Relaxed surfaces of V3CAs (Cmcm)

Miller indices refer to the conventional cell with roughly a = 3.1 Å, b = 9.9 Å, c = 7.6 Å. A slab's termination, or an adsorbate's site, needn't be the most stable one. Unless it was free, the lattice is the bulk crystal's, which may come from another functional.

A (130) slab with As4V2 beyond the crystal's formula (12 As, 8 C and 26 V atoms), relaxed in PBEsol:
46
Lattice="6.8044 0 0 0 7.6227 0 0 0 26.8954" pbc="T T F"
As 3.884 5.631 7.943
V 2.733 0.089 8.335
As 1.379 2.04 8.444
As 6.704 5.733 9.439
V 4.53 4.24 9.898
V 2.279 5.679 9.91
V 4.59 7.207 9.85
As 5.478 1.913 10.097
C 2.608 3.77 10.068
C 2.613 7.607 10.225
V 0.65 0.412 10.376
V 3.059 1.921 10.418
V 0.662 3.429 10.359
As 4.538 5.723 11.783
V 0.215 5.719 12.007
V 2.525 4.195 12.137
V 2.532 7.218 12.12
C 0.532 0.021 12.352
C 0.533 3.802 12.366
V 5.378 0.423 12.54
V 5.377 3.41 12.509
V 0.948 1.913 12.719
As 3.429 1.907 12.818
As 2.335 5.715 14.078
V 4.816 5.709 14.176
V 0.387 4.212 14.386
V 0.386 7.2 14.355
C 5.232 3.821 14.529
C 5.232 7.602 14.543
V 3.232 0.405 14.775
V 3.239 3.428 14.758
V 5.55 1.904 14.889
As 1.226 1.9 15.113
V 5.102 4.193 16.536
V 2.705 5.702 16.477
V 5.114 7.211 16.519
C 3.151 0.016 16.67
C 3.156 3.853 16.827
As 0.286 5.709 16.798
V 1.175 0.415 17.045
V 3.485 1.944 16.985
V 1.235 3.383 16.997
As 5.865 1.89 17.456
As 4.385 5.583 18.451
V 3.032 7.534 18.561
As 1.881 1.992 18.953

A (130) slab with As6V6 beyond the crystal's formula (14 As, 8 C and 30 V atoms), relaxed in PBEsol:
52
Lattice="6.8044 0 0 0 7.6227 0 0 0 29.3606" pbc="T T F"
As 6.604 1.906 7.697
As 6.325 5.717 9.089
As 3.484 1.906 9.349
V 5.563 0.45 9.446
V 5.563 3.361 9.446
V 1.058 1.906 9.647
As 2.475 5.717 10.513
V 0.432 4.206 11.128
V 4.847 5.717 11.075
V 0.432 7.228 11.128
C 5.238 0.025 11.331
C 5.238 3.787 11.331
V 3.262 0.373 11.427
V 3.262 3.438 11.427
V 5.712 1.906 11.692
As 1.371 1.906 11.974
V 2.655 5.717 13.036
As 0.255 5.717 13.138
V 5.053 4.192 13.276
V 5.053 7.242 13.276
C 3.072 3.85 13.477
C 3.072 7.584 13.477
V 3.319 1.906 13.708
V 1.085 0.368 13.884
V 1.085 3.443 13.884
As 5.862 1.906 14.11
As 5.14 5.717 15.251
V 3.113 4.179 15.476
V 3.113 7.255 15.476
V 0.879 5.717 15.653
C 1.125 0.039 15.884
C 1.125 3.772 15.884
V 5.949 0.381 16.085
V 5.949 3.431 16.085
As 3.943 1.906 16.222
V 1.543 1.906 16.324
As 2.827 5.717 17.387
V 5.29 5.717 17.669
V 0.936 4.184 17.933
V 0.936 7.25 17.933
C 5.764 3.836 18.029
C 5.764 7.598 18.029
V 3.766 0.395 18.233
V 3.766 3.416 18.233
V 6.155 1.906 18.285
As 1.723 1.906 18.847
V 3.139 5.717 19.713
V 5.439 4.261 19.914
V 5.439 7.173 19.914
As 0.713 5.717 20.012
As 4.677 1.906 20.272
As 4.399 5.717 21.664

A (130) slab with As4V2 beyond the crystal's formula (24 As, 20 C and 62 V atoms), relaxed in PBEsol:
106
Lattice="10.2179 0 0 1.1554 10.1523 0 0 0 29.1567" pbc="T T F"
As 6.929 0.959 7.966
V 4.616 0.44 8.341
As 2.265 0.133 8.41
As 4.138 3.974 9.344
As 9.896 8.914 9.414
V 8.355 1.425 9.925
V 5.797 2.19 9.898
V 7.403 9.56 9.892
C 10.243 5.59 10.036
As 6.281 7.321 10.037
C 2.929 8.156 10.033
As 0.512 2.238 10.141
C 7.477 3.221 10.067
V 1.676 4.454 10.054
V 3.93 6.448 10.067
V 1.278 7.111 10.089
C 4.616 0.616 10.228
V 2.97 1.788 10.314
V 1.895 9.883 10.289
V 6.435 4.863 10.401
V 8.701 6.818 10.378
V 4.613 9.119 10.412
V 9.157 4.056 10.577
As 7.249 0.455 11.843
V 4.327 3.74 11.863
As 2.698 5.568 11.878
V 10.04 8.772 11.917
V 4.796 0.958 12.131
V 2.549 8.072 12.142
V 7.037 2.943 12.151
V 10.466 5.992 12.167
C 3.18 2.186 12.278
C 6.003 4.7 12.314
C 8.86 7.233 12.305
C 1.479 9.776 12.281
V 1.954 0.673 12.55
V 9.533 1.356 12.516
V 1.543 3.367 12.493
V 5.017 6.471 12.512
V 7.244 8.42 12.544
V 7.686 5.683 12.641
As 9.356 3.796 12.927
As 4.83 8.932 12.855
As 1.355 7.095 14.097
As 5.86 1.995 14.158
V 7.526 0.148 14.265
V 3.394 2.513 14.257
V 5.636 4.518 14.277
V 2.99 5.239 14.25
V 9.089 7.561 14.277
V 1.162 9.6 14.275
C 9.175 1.169 14.578
C 1.799 3.716 14.57
C 4.643 6.245 14.578
C 7.488 8.774 14.587
V 0.605 2.189 14.891
V 8.125 2.89 14.881
V 10.416 4.928 14.88
V 6.297 7.25 14.906
V 3.651 7.972 14.88
V 5.893 9.977 14.9
As 2.271 0.342 14.999
As 7.932 5.395 15.06
As 10.149 8.693 16.229
As 4.457 3.558 16.301
V 1.601 6.806 16.515
V 8.817 0.981 16.641
V 6.178 1.664 16.607
V 2.043 4.07 16.613
V 4.27 6.019 16.644
V 7.744 9.122 16.663
C 3.284 7.789 16.842
C 4.951 0.151 16.878
C 7.808 2.713 16.876
C 10.645 5.256 16.852
V 3.335 1.379 17.026
V 6.738 4.418 17.014
V 9.038 6.497 16.99
V 2.25 9.547 17.006
V 9.465 3.717 17.239
As 0.882 1.882 17.314
As 6.588 6.922 17.278
V 4.96 8.749 17.293
V 10.348 8.434 18.58
V 4.674 3.371 18.745
V 5.161 0.549 18.843
V 10.804 5.671 18.778
V 2.852 7.626 18.756
C 3.515 1.722 18.929
V 7.392 2.606 18.868
As 7.62 0.099 19.016
C 6.358 4.334 19.124
As 3.006 5.169 19.12
V 8.009 5.379 19.067
V 5.357 6.041 19.089
C 9.262 6.899 19.121
V 7.611 8.035 19.103
C 1.81 9.269 19.089
V 9.994 0.912 19.232
V 2.335 0.147 19.258
V 1.884 2.93 19.265
As 9.609 3.576 19.743
As 5.149 8.516 19.813
As 5.867 2.204 20.746
V 3.515 1.897 20.816
As 1.203 1.379 21.191

A (130) slab with As6V2 beyond the crystal's formula (26 As, 20 C and 62 V atoms), relaxed in PBEsol:
108
Lattice="6.8044 0 0 0 15.2454 0 0 0 29.1567" pbc="T T F"
As 3.807 5.699 7.989
V 2.141 7.407 8.403
As 1.296 9.636 8.378
As 1.765 2.292 8.587
As 6.728 5.797 9.278
As 6.614 13.377 9.351
V 4.533 4.236 9.889
V 4.573 7.196 9.916
C 2.574 3.656 9.996
C 2.638 11.467 10.019
V 2.241 13.37 10.037
C 2.69 0.002 10.074
As 5.512 1.908 10.129
V 2.297 5.637 10.061
V 4.571 11.893 10.073
V 4.614 14.808 10.094
C 2.609 7.612 10.236
As 5.432 9.549 10.153
V 0.734 0.464 10.321
V 0.617 8.064 10.336
V 0.646 11.061 10.278
V 0.589 3.485 10.357
V 2.981 9.559 10.391
V 3.148 1.847 10.595
V 0.032 5.73 11.825
As 4.404 5.704 11.802
As 4.429 13.329 11.949
V 0.08 13.352 11.867
V 2.432 11.807 12.12
V 2.456 4.15 12.163
V 2.44 7.25 12.165
V 2.46 14.865 12.17
C 0.485 0.01 12.255
C 0.461 3.85 12.31
C 0.451 7.602 12.31
C 0.458 11.456 12.267
V 5.314 0.418 12.48
V 5.304 3.405 12.511
V 5.297 8.038 12.543
V 0.764 9.538 12.546
V 5.297 11.014 12.517
V 0.81 1.93 12.586
As 3.316 9.539 12.834
As 3.362 1.892 12.96
As 2.443 13.327 14.127
As 2.39 5.712 14.165
V 4.845 5.73 14.194
V 0.396 14.882 14.235
V 0.365 4.226 14.274
V 0.382 7.204 14.272
V 0.417 11.802 14.253
V 4.953 13.331 14.333
C 5.238 0 14.578
C 5.212 3.841 14.568
C 5.238 7.623 14.578
C 5.264 11.404 14.588
V 5.522 1.915 14.823
V 3.276 0.364 14.922
V 3.254 3.443 14.904
V 3.29 8.041 14.885
V 3.306 11.02 14.883
As 1.228 1.919 15.03
As 1.281 9.533 14.992
V 5.631 9.515 14.963
As 0.31 13.353 16.197
As 0.356 5.707 16.322
V 5.179 4.231 16.64
V 2.907 5.708 16.611
V 5.178 7.207 16.614
V 5.172 11.84 16.646
V 2.862 13.316 16.571
V 5.162 14.827 16.677
C 3.22 7.643 16.847
C 3.211 11.395 16.847
C 3.214 3.79 16.89
C 3.187 15.235 16.902
V 1.211 0.38 16.987
V 1.239 3.439 17.037
V 1.232 7.995 16.992
V 1.215 11.095 16.993
As 6.047 1.916 17.208
V 3.592 1.893 17.29
V 3.64 9.516 17.332
As 6.072 9.541 17.355
V 0.523 13.398 18.562
V 0.69 5.687 18.766
V 3.054 7.181 18.821
V 3.082 11.76 18.799
V 2.937 14.781 18.836
V 3.025 4.184 18.879
C 1.063 7.633 18.92
As 5.044 5.696 19.003
As 4.964 13.338 19.028
V 5.862 0.438 19.063
V 1.43 1.876 19.12
V 5.905 3.352 19.084
C 1.033 3.779 19.137
V 1.374 9.609 19.096
C 0.981 15.244 19.083
V 5.902 8.049 19.241
C 1.098 11.59 19.161
V 5.943 11.01 19.267
As 3.862 1.868 19.806
As 3.748 9.448 19.878
As 1.906 12.953 20.569
As 2.376 5.609 20.779
V 1.531 7.839 20.753
As 6.669 9.546 21.168

A (130) slab with As12V16 beyond the crystal's formula (28 As, 16 C and 64 V atoms), relaxed in PBEsol:
108
Lattice="6.8044 0 0 0 15.2454 0 0 0 29.3606" pbc="T T F"
As 0.608 0.131 7.685
As 6.557 9.731 7.709
As 4.624 13.34 8.426
V 2.703 14.917 9.014
As 6.339 5.726 9.07
V 0.232 13.519 9.231
V 5.429 0.373 9.348
As 3.519 1.972 9.274
V 5.583 8.128 9.438
As 3.445 9.559 9.363
V 5.382 11.116 9.364
V 0.928 1.604 9.538
V 5.654 3.32 9.514
V 1.003 9.658 9.66
As 2.463 5.724 10.494
As 2.331 13.118 10.525
V 4.793 13.366 10.945
V 4.845 5.722 11.045
V 0.418 4.251 11.109
V 0.403 7.225 11.114
V 0.364 11.775 11.225
V 0.464 14.835 11.206
C 5.241 0.025 11.296
C 5.215 3.802 11.341
C 5.213 7.642 11.315
C 5.186 11.45 11.312
V 3.225 0.387 11.422
V 3.23 3.45 11.42
V 3.237 7.997 11.416
V 3.234 10.991 11.504
V 5.622 9.54 11.647
V 5.678 1.904 11.668
As 1.342 1.94 11.894
As 1.317 9.498 11.985
V 2.643 5.721 13.012
V 2.661 13.343 13.04
As 0.238 5.725 13.128
As 0.26 13.34 13.185
V 5.031 4.198 13.275
V 5.041 7.243 13.266
V 5.035 11.839 13.268
V 5.036 14.845 13.263
C 3.054 3.854 13.461
C 3.062 7.583 13.465
C 3.075 11.467 13.518
C 3.079 15.205 13.497
V 3.311 1.912 13.693
V 3.328 9.515 13.724
V 1.111 0.396 13.862
V 1.074 3.449 13.856
V 1.083 7.981 13.892
V 1.105 11.059 13.903
As 5.855 1.899 14.088
As 5.858 9.53 14.088
As 5.144 5.715 15.272
As 5.147 13.346 15.273
V 3.093 4.186 15.457
V 3.115 7.264 15.469
V 3.124 11.796 15.504
V 3.087 14.849 15.499
V 0.87 5.731 15.636
V 0.886 13.334 15.667
C 1.123 3.778 15.843
C 1.119 0.041 15.864
C 1.135 7.663 15.895
C 1.143 11.392 15.899
V 5.966 0.4 16.098
V 5.967 3.407 16.092
V 5.961 8.002 16.095
V 5.971 11.047 16.086
As 3.938 1.905 16.176
As 3.96 9.521 16.233
V 1.537 1.902 16.321
V 1.554 9.524 16.349
As 2.88 5.748 17.376
As 2.856 13.305 17.467
V 5.38 5.706 17.714
V 5.324 13.341 17.693
V 0.963 4.254 17.857
V 0.961 7.248 17.945
V 0.967 11.795 17.941
V 0.973 14.859 17.938
C 5.816 3.795 18.048
C 5.789 7.603 18.046
C 5.787 11.443 18.019
V 3.834 3.471 18.136
C 5.761 15.221 18.064
V 3.734 0.41 18.154
V 3.794 8.021 18.246
V 6.157 9.523 18.315
V 3.779 10.994 18.252
V 6.209 1.879 18.416
As 1.867 2.128 18.836
As 1.735 9.521 18.867
V 3.195 5.588 19.701
V 5.349 11.925 19.847
V 3.27 13.642 19.823
V 5.419 7.118 19.923
V 5.62 4.13 19.996
As 0.752 5.686 19.998
V 5.573 14.872 20.012
V 3.966 1.726 20.13
As 0.678 13.273 20.087
V 1.494 0.328 20.346
As 4.663 9.52 20.291
As 6.378 1.905 20.934
As 4.445 5.514 21.652
As 3.589 15.114 21.676

A (130) slab (10 As, 10 C and 30 V atoms), relaxed in PBEsol:
50
Lattice="6.8044 0 0 0 7.6227 0 0 0 24.634" pbc="T T F"
As 1.941 5.717 7.12
C 4.75 0.05 7.759
As 0.831 1.906 7.8
C 4.75 3.761 7.759
V 6.691 4.239 7.783
V 4.406 5.717 7.802
V 6.691 7.195 7.783
V 2.815 0.414 8.113
V 2.815 3.397 8.113
V 5.202 1.906 8.276
V 2.223 5.717 9.621
As 6.567 5.717 9.625
V 4.601 4.185 9.886
V 4.601 7.249 9.886
C 2.603 3.818 10.035
C 2.603 7.616 10.035
V 0.63 0.418 10.23
V 0.63 3.394 10.23
V 2.974 1.906 10.353
As 5.495 1.906 10.646
As 4.512 5.717 11.848
V 2.493 4.193 12.006
V 0.19 5.717 12.007
V 2.493 7.241 12.006
C 0.526 0 12.317
C 0.526 3.811 12.317
V 5.364 0.382 12.628
V 0.863 1.906 12.627
V 5.364 3.429 12.628
As 3.345 1.906 12.786
As 2.362 5.717 13.988
V 4.883 5.717 14.281
V 0.423 4.229 14.404
V 0.423 7.205 14.404
C 5.254 0.006 14.599
C 5.254 3.805 14.599
V 3.256 0.374 14.748
V 3.256 3.438 14.748
As 1.29 1.906 15.009
V 5.634 1.906 15.013
V 2.655 5.717 16.358
V 5.042 4.226 16.521
V 5.042 7.208 16.521
V 3.451 1.906 16.832
As 0.221 5.717 16.834
V 1.166 0.427 16.851
V 1.166 3.384 16.851
C 3.107 3.861 16.875
C 3.107 7.573 16.875
As 5.916 1.906 17.514

A (130) slab with As6V4 beyond the crystal's formula (22 As, 16 C and 52 V atoms), relaxed in PBEsol:
90
Lattice="10.2179 0 0 1.1554 10.1523 0 0 0 26.8954" pbc="T T F"
As 6.832 0.937 7.821
V 4.506 0.432 8.325
V 7.626 3.178 8.342
As 2.176 0.138 8.42
As 8.159 5.463 8.443
As 4.092 4.014 9.304
As 9.915 8.92 9.513
V 5.684 2.218 9.731
V 8.373 1.366 9.848
V 7.368 9.6 9.837
C 10.305 5.623 10.04
C 2.938 8.168 10.036
As 0.498 2.224 10.099
V 1.672 4.43 10.07
V 3.952 6.46 10.065
V 1.302 7.132 10.095
As 6.268 7.371 10.112
C 4.59 0.634 10.209
C 7.393 3.123 10.22
V 2.939 1.792 10.354
V 9.155 4.083 10.415
V 6.426 4.893 10.36
V 8.716 6.857 10.372
V 4.596 9.15 10.377
V 1.887 9.888 10.359
As 7.302 0.369 11.796
V 4.334 3.739 11.827
As 2.718 5.572 11.866
V 4.838 0.949 12.104
V 7.021 2.899 12.108
V 10.13 8.681 12.082
V 10.467 5.987 12.161
V 2.578 8.054 12.151
C 3.205 2.18 12.322
C 6.011 4.675 12.335
C 8.862 7.195 12.387
C 1.531 9.779 12.37
V 9.56 1.322 12.512
V 1.567 3.361 12.475
V 5.047 6.444 12.535
V 7.272 8.383 12.567
V 2.053 0.609 12.676
V 7.703 5.636 12.672
As 9.363 3.767 12.818
As 4.869 8.903 12.791
As 5.811 2.025 14.104
As 1.317 7.161 14.077
V 7.472 0.167 14.219
V 2.977 5.293 14.224
V 3.409 2.545 14.329
V 5.633 4.484 14.36
V 9.114 7.567 14.421
V 1.12 9.607 14.383
C 9.149 1.149 14.525
C 1.818 3.733 14.509
C 4.67 6.254 14.561
C 7.476 8.748 14.573
V 8.103 2.875 14.745
V 10.432 4.941 14.734
V 0.55 2.247 14.813
V 3.66 8.029 14.787
V 5.843 9.98 14.791
As 7.962 5.356 15.03
As 2.223 0.407 15.099
V 6.346 7.19 15.068
V 8.793 1.041 16.536
V 6.085 1.778 16.518
V 1.965 4.072 16.524
V 4.254 6.035 16.535
V 1.526 6.845 16.481
V 7.741 9.136 16.542
C 4.935 0.143 16.686
C 3.288 7.805 16.675
As 4.412 3.557 16.783
V 9.378 3.797 16.8
V 6.728 4.469 16.831
V 9.008 6.499 16.825
As 10.182 8.705 16.796
C 7.742 2.76 16.86
C 10.593 5.306 16.855
V 2.307 9.563 17.047
V 3.312 1.328 17.058
V 4.997 8.71 17.164
As 0.765 2.008 17.383
As 6.588 6.914 17.591
As 7.349 0.638 18.475
As 2.522 5.465 18.452
V 5.02 0.344 18.57
V 3.055 7.75 18.554
As 3.848 9.991 19.074

A (130) slab with As8V6 beyond the crystal's formula (24 As, 16 C and 54 V atoms), relaxed in PBEsol:
94
Lattice="7.6227 0 0 0 13.6088 0 0 0 26.8954" pbc="T T F"
As 5.707 9.842 7.887
As 5.799 2.91 7.954
As 1.902 12.445 8.217
V 3.738 4.109 8.316
As 1.752 5.423 8.369
V 0.472 10.488 8.414
V 3.323 10.483 8.418
As 1.895 8.397 9.189
As 5.705 6.895 9.338
As 5.704 0.102 9.388
V 4.219 2.244 9.871
V 7.192 2.297 9.908
V 5.761 4.546 9.908
V 5.708 11.316 9.874
C 0.058 4.245 10.038
V 4.299 8.891 9.976
V 7.119 8.904 9.971
As 1.894 1.324 10.202
C 3.824 4.268 10.192
C 3.809 10.937 10.211
C 7.611 10.947 10.208
V 0.428 6.237 10.28
V 3.349 6.262 10.304
V 0.386 12.937 10.322
V 3.414 12.932 10.316
V 1.903 3.764 10.362
V 1.897 10.545 10.549
As 5.71 2.325 11.808
V 5.714 6.688 11.88
As 5.712 9.121 11.925
V 5.718 13.483 11.914
V 4.196 4.341 12.089
V 7.249 4.341 12.085
V 4.214 11.121 12.124
V 7.219 11.117 12.13
C 3.805 6.336 12.288
C 7.618 6.33 12.294
C 3.812 13.107 12.328
C 7.617 13.104 12.334
V 0.421 1.453 12.539
V 3.369 1.448 12.558
V 1.899 5.982 12.588
V 0.393 8.271 12.577
V 3.417 8.278 12.591
V 1.902 12.712 12.676
As 1.904 3.446 12.777
As 1.899 10.183 12.874
As 5.724 4.466 14.021
As 5.718 11.203 14.119
V 5.721 1.937 14.219
V 4.206 6.371 14.304
V 7.23 6.378 14.319
V 5.724 8.667 14.308
V 4.254 13.201 14.337
V 7.201 13.196 14.356
C 0.005 1.545 14.561
C 3.811 1.541 14.568
C 0.005 8.319 14.601
C 3.818 8.313 14.608
V 0.403 3.532 14.765
V 3.408 3.528 14.771
V 0.374 10.308 14.81
V 3.427 10.308 14.807
V 1.904 1.166 14.981
As 1.911 5.527 14.97
V 1.909 7.961 15.015
As 1.913 12.324 15.087
V 5.726 4.104 16.346
V 5.72 10.885 16.534
V 4.208 1.717 16.579
V 7.236 1.712 16.573
V 4.274 8.387 16.591
V 7.195 8.412 16.615
C 0.011 3.702 16.687
C 3.813 3.712 16.685
C 3.799 10.381 16.704
As 5.729 13.325 16.693
V 0.503 5.745 16.924
V 3.324 5.758 16.919
C 7.565 10.404 16.857
V 1.915 3.333 17.022
V 1.861 10.103 16.987
V 0.431 12.352 16.987
V 3.404 12.405 17.025
As 1.919 0.939 17.507
As 1.918 7.754 17.558
As 5.728 6.252 17.706
V 4.3 4.166 18.478
V 7.151 4.161 18.482
As 5.871 9.226 18.526
V 3.885 10.54 18.58
As 5.721 2.204 18.679
As 1.824 11.739 18.941
As 1.916 4.807 19.008

A (130) slab with As10V4 beyond the crystal's formula (26 As, 16 C and 52 V atoms), relaxed in PBEsol:
94
Lattice="6.8044 0 0 0 15.2454 0 0 0 29.3606" pbc="T T F"
As 5.136 1.917 7.658
As 6.493 5.591 9.192
As 6.507 13.48 9.189
As 3.315 1.914 9.363
V 5.434 0.425 9.539
V 5.427 3.402 9.547
As 4.122 9.518 9.799
As 2.503 5.721 10.603
As 2.49 13.338 10.581
V 4.91 5.746 11.137
V 0.324 7.155 11.109
V 0.32 11.916 11.114
V 4.896 13.315 11.11
V 0.458 4.238 11.21
C 5.208 7.677 11.244
C 5.206 11.381 11.222
V 0.461 14.81 11.226
As 1.287 9.528 11.32
C 5.261 0.01 11.411
C 5.262 3.8 11.428
V 3.276 0.371 11.498
V 3.28 3.442 11.525
V 3.252 11.064 11.55
As 1.343 1.908 11.639
V 3.257 7.992 11.575
V 5.73 1.905 11.704
V 5.701 9.528 11.713
As 0.288 5.74 13.086
V 2.735 5.718 13.13
As 0.278 13.316 13.128
V 2.712 13.339 13.102
V 5.073 11.828 13.307
V 5.067 14.859 13.327
V 5.086 4.199 13.356
V 5.094 7.23 13.351
C 3.104 11.44 13.536
C 3.091 15.222 13.532
C 3.103 3.845 13.574
C 3.115 7.608 13.576
V 1.129 0.413 13.828
V 3.366 1.91 13.768
V 1.143 3.407 13.825
V 1.16 8.041 13.76
V 1.151 11.008 13.761
V 3.464 9.525 13.855
As 5.928 1.914 14.1
As 5.992 9.527 14.066
As 5.01 5.719 15.295
As 5.074 13.331 15.26
V 0.734 5.721 15.505
V 3.055 11.838 15.536
V 3.069 14.832 15.533
V 3.047 4.237 15.6
V 3.038 7.205 15.601
V 0.832 13.335 15.592
C 1.107 0.023 15.829
C 1.093 3.806 15.824
C 1.083 7.637 15.784
C 1.094 11.401 15.787
V 5.935 0.387 16.034
V 5.908 8.015 16.009
V 5.917 11.046 16.005
V 5.929 3.418 16.054
As 3.92 1.93 16.233
V 1.463 9.528 16.231
V 1.486 1.906 16.258
As 3.909 9.506 16.274
V 5.301 5.717 17.648
As 2.855 13.338 17.722
V 5.272 13.341 17.657
V 0.946 4.181 17.811
V 0.941 7.253 17.785
V 0.917 11.804 17.836
C 5.74 11.445 17.933
V 0.922 14.874 17.863
C 5.741 15.235 17.949
As 2.911 5.717 18.04
V 3.737 0.435 18.134
C 5.796 3.864 18.139
C 5.794 7.568 18.116
V 3.877 3.33 18.247
V 6.092 9.499 18.223
V 3.74 11.007 18.151
V 6.107 1.931 18.25
V 3.874 8.09 18.252
As 1.708 1.907 18.78
As 1.695 9.525 18.758
As 0.076 5.727 19.562
V 5.575 11.844 19.814
V 5.568 14.82 19.822
As 0.883 13.332 19.998
As 4.495 1.765 20.172
As 4.509 9.654 20.169
As 5.866 13.328 21.703

A (130) slab with As4V4 beyond the crystal's formula (24 As, 20 C and 64 V atoms), relaxed in PBEsol:
108
Lattice="7.6227 0 0 0 13.6088 0 0 0 29.1567" pbc="T T F"
As 5.717 9.919 7.883
As 1.906 12.691 8.12
V 0.44 10.776 8.353
V 3.372 10.776 8.353
As 5.717 0.275 9.289
As 5.717 6.877 9.391
V 5.717 11.456 9.833
V 4.29 9.005 9.904
V 7.144 9.005 9.904
V 4.227 2.25 10.063
V 7.207 2.25 10.063
C 0.055 4.186 10.055
C 3.757 4.186 10.055
V 5.717 4.485 10.11
As 1.906 8.058 10.092
As 1.906 1.377 10.188
C 0.007 11.001 10.191
C 3.804 11.001 10.191
V 0.39 12.997 10.261
V 3.422 12.997 10.261
V 0.375 6.121 10.366
V 3.436 6.121 10.366
V 1.906 10.472 10.507
V 1.906 3.776 10.593
V 5.717 13.577 11.796
As 5.717 2.397 11.898
V 5.717 6.709 11.895
As 5.717 9.154 11.86
V 4.205 11.158 12.108
V 7.229 11.158 12.108
V 4.182 4.337 12.192
V 7.252 4.337 12.192
C 3.834 13.151 12.237
C 7.6 13.151 12.237
C 3.83 6.335 12.299
C 7.604 6.335 12.299
V 0.416 1.515 12.493
V 3.395 1.515 12.493
V 0.426 8.304 12.538
V 3.386 8.304 12.538
V 1.906 12.833 12.514
V 1.906 6.043 12.555
As 1.906 10.276 12.896
As 1.906 3.472 12.959
As 5.717 11.188 14.148
As 5.717 4.387 14.188
V 4.201 13.228 14.213
V 7.233 13.228 14.213
V 5.717 1.919 14.272
V 4.192 6.407 14.269
V 7.242 6.407 14.269
V 5.717 8.698 14.276
C 0 1.566 14.578
C 3.811 1.566 14.578
C 0 8.371 14.578
C 3.811 8.371 14.578
V 1.906 1.214 14.885
V 0.389 3.514 14.944
V 3.422 3.514 14.944
V 1.906 8.044 14.881
V 0.38 10.335 14.888
V 3.431 10.335 14.888
As 1.906 5.554 15.009
As 1.906 12.355 14.969
As 5.717 13.269 16.198
As 5.717 6.466 16.26
V 5.717 3.908 16.642
V 4.237 8.438 16.618
V 7.197 8.438 16.618
V 5.717 10.699 16.602
V 4.227 1.618 16.664
V 7.207 1.618 16.664
C 0.023 3.59 16.92
C 3.789 3.59 16.92
C 0.019 10.407 16.857
C 3.792 10.407 16.857
V 0.394 5.583 17.048
V 3.417 5.583 17.048
V 0.37 12.404 16.964
V 3.441 12.404 16.964
As 1.906 0.736 17.259
As 1.906 7.588 17.297
V 1.906 10.033 17.262
V 1.906 3.164 17.361
V 5.717 12.966 18.564
V 5.717 6.269 18.65
V 4.186 10.621 18.79
V 7.248 10.621 18.79
V 4.201 3.745 18.895
V 7.233 3.745 18.895
As 5.717 1.756 18.969
C 3.819 5.741 18.965
C 7.615 5.741 18.965
V 1.906 12.257 19.046
V 0.416 0.883 19.093
V 3.395 0.883 19.093
As 5.717 8.684 19.065
C 3.866 12.556 19.102
C 7.568 12.556 19.102
V 1.906 5.286 19.323
V 0.479 7.737 19.252
V 3.333 7.737 19.252
As 1.906 9.865 19.766
As 1.906 2.858 19.868
V 4.251 5.965 20.804
V 7.183 5.965 20.804
As 5.717 4.051 21.036
As 1.906 6.823 21.274

A (130) slab with As2 beyond the crystal's formula (22 As, 20 C and 60 V atoms), relaxed in PBEsol:
102
Lattice="7.6227 0 0 0 13.6088 0 0 0 27.0993" pbc="T T F"
As 1.906 7.333 7.527
As 5.717 9.068 8.341
As 5.717 2.249 8.359
As 1.906 3.339 9.04
V 4.238 4.291 9.029
V 7.196 4.291 9.029
C 0.012 6.224 8.985
C 3.799 6.224 8.985
V 5.717 6.607 8.992
V 4.236 11.112 9.023
V 7.198 11.112 9.023
C 0.05 13.051 9.005
C 3.762 13.051 9.005
V 5.717 13.4 9.046
As 1.906 10.204 9.069
V 0.39 8.216 9.278
V 3.421 8.216 9.278
V 0.406 1.374 9.357
V 3.406 1.374 9.357
V 1.906 5.766 9.463
V 1.906 12.618 9.531
V 5.717 1.977 10.861
As 5.717 4.443 10.872
V 5.717 8.795 10.864
As 5.717 11.25 10.863
V 4.184 6.424 11.104
V 7.25 6.424 11.104
V 4.189 13.206 11.14
V 7.245 13.206 11.14
C 3.819 8.405 11.246
C 7.615 8.405 11.246
C 3.818 1.594 11.279
C 7.616 1.594 11.279
V 0.419 3.571 11.46
V 3.393 3.571 11.46
V 1.906 8.065 11.525
V 0.413 10.37 11.46
V 3.399 10.37 11.46
V 1.906 1.211 11.589
As 1.906 5.524 11.861
As 1.906 12.303 11.897
As 5.717 6.47 13.072
As 5.717 13.287 13.122
V 4.196 1.704 13.244
V 7.238 1.704 13.244
V 4.194 8.498 13.23
V 7.24 8.498 13.23
V 5.717 10.799 13.245
V 5.717 3.984 13.251
C 0 3.659 13.55
C 3.811 3.659 13.55
C 0 10.464 13.55
C 3.811 10.464 13.55
V 1.906 3.334 13.848
V 0.385 5.615 13.855
V 3.426 5.615 13.855
V 1.906 10.128 13.855
V 0.383 12.43 13.869
V 3.428 12.43 13.869
As 1.906 0.848 14.027
As 1.906 7.64 13.977
As 5.717 1.794 15.238
As 5.717 8.624 15.202
V 5.717 6.107 15.51
V 4.23 3.748 15.639
V 7.204 3.748 15.639
V 4.224 10.557 15.639
V 7.21 10.557 15.639
V 5.717 12.862 15.574
C 0.007 5.724 15.82
C 3.805 5.724 15.82
C 0.007 12.522 15.853
C 3.804 12.522 15.853
V 0.373 0.894 15.995
V 3.439 0.894 15.995
V 0.377 7.721 15.96
V 3.434 7.721 15.96
As 1.906 2.875 16.227
V 1.906 5.342 16.238
As 1.906 9.677 16.236
V 1.906 12.133 16.236
V 5.717 1.553 17.636
V 5.717 8.309 17.568
V 4.217 5.945 17.743
V 7.217 5.945 17.743
V 4.201 12.711 17.821
V 7.233 12.711 17.821
As 5.717 10.723 18.03
V 1.906 0.712 18.108
C 3.823 1.094 18.115
C 7.611 1.094 18.115
V 0.427 3.028 18.07
V 3.384 3.028 18.07
As 5.717 3.979 18.059
V 1.906 7.527 18.054
C 3.861 7.876 18.094
C 7.573 7.876 18.094
V 0.425 9.815 18.076
V 3.386 9.815 18.076
As 1.906 5.069 18.74
As 1.906 11.859 18.758
As 5.717 13.594 19.572
